LuSnO (P4/nmm)

LuSnO was built from GdSnO (P4/nmm; itself a constructed crystal) by replacing Gd by Lu.

Method
The geometry is from PBEsol (420 eV cutoff) under symmetry constraints. Values from the machine-learned potential MACE-MPA-0 and r2SCAN follow a separate relaxation.

Computing times, on virtual CPUs of a shared AMD EPYC server
Method | k-points | One run
PBEsol | 10×10×5 | 44 s on 1 CPU
r2SCAN | 10×10×5 | 29 s on 1 CPU
HSE06 | 8×8×4 | 1.8 min on 4 CPUs
MACE-MPA-0 | n/a | under 1 s on 1 CPU
One run is the wall time to compute the 6-atom cell from scratch, at fixed geometry with those k-points, plus any analysis of its bands, orbitals and charges, which differs between methods.

The density of states is a broadened average over interpolated bands, and can be 20% or more from the value at the Fermi level itself.

Structure
The crystal is tetragonal (P4/nmm). Its primitive cell in JSON:
{"lattice_angstrom": [[3.8627, 0.0, 0.0], [0.0, 3.8627, 0.0], [0.0, 0.0, 7.5245]], "species": ["O", "O", "Sn", "Sn", "Lu", "Lu"], "fractional": [[0.0, 0.0, 0.0], [0.5, 0.5, 0.0], [0.5, 0.0, 0.5855], [0.0, 0.5, 0.4145], [0.5, 0.0, 0.1366], [0.0, 0.5, 0.8634]]}

Properties
Property | Method and value
Formation energy (eV/atom) | PBEsol gives −2.201, MACE-MPA-0 gives −2.306, r2SCAN gives −2.310
Volume per atom (Å³) | PBEsol gives 18.71, MACE-MPA-0 gives 19.19, r2SCAN gives 19.17
Bulk modulus (GPa) | MACE-MPA-0 gives 75
Density of states at E_F (states/eV per atom) | PBEsol gives 0.20, r2SCAN gives 0.18

It has no band gap in PBEsol, and the states at the Fermi level are mainly Sn p. It has none in HSE06 either.

Stability
At 0 K, MACE-MPA-0 finds a vibration that is very soft or unstable.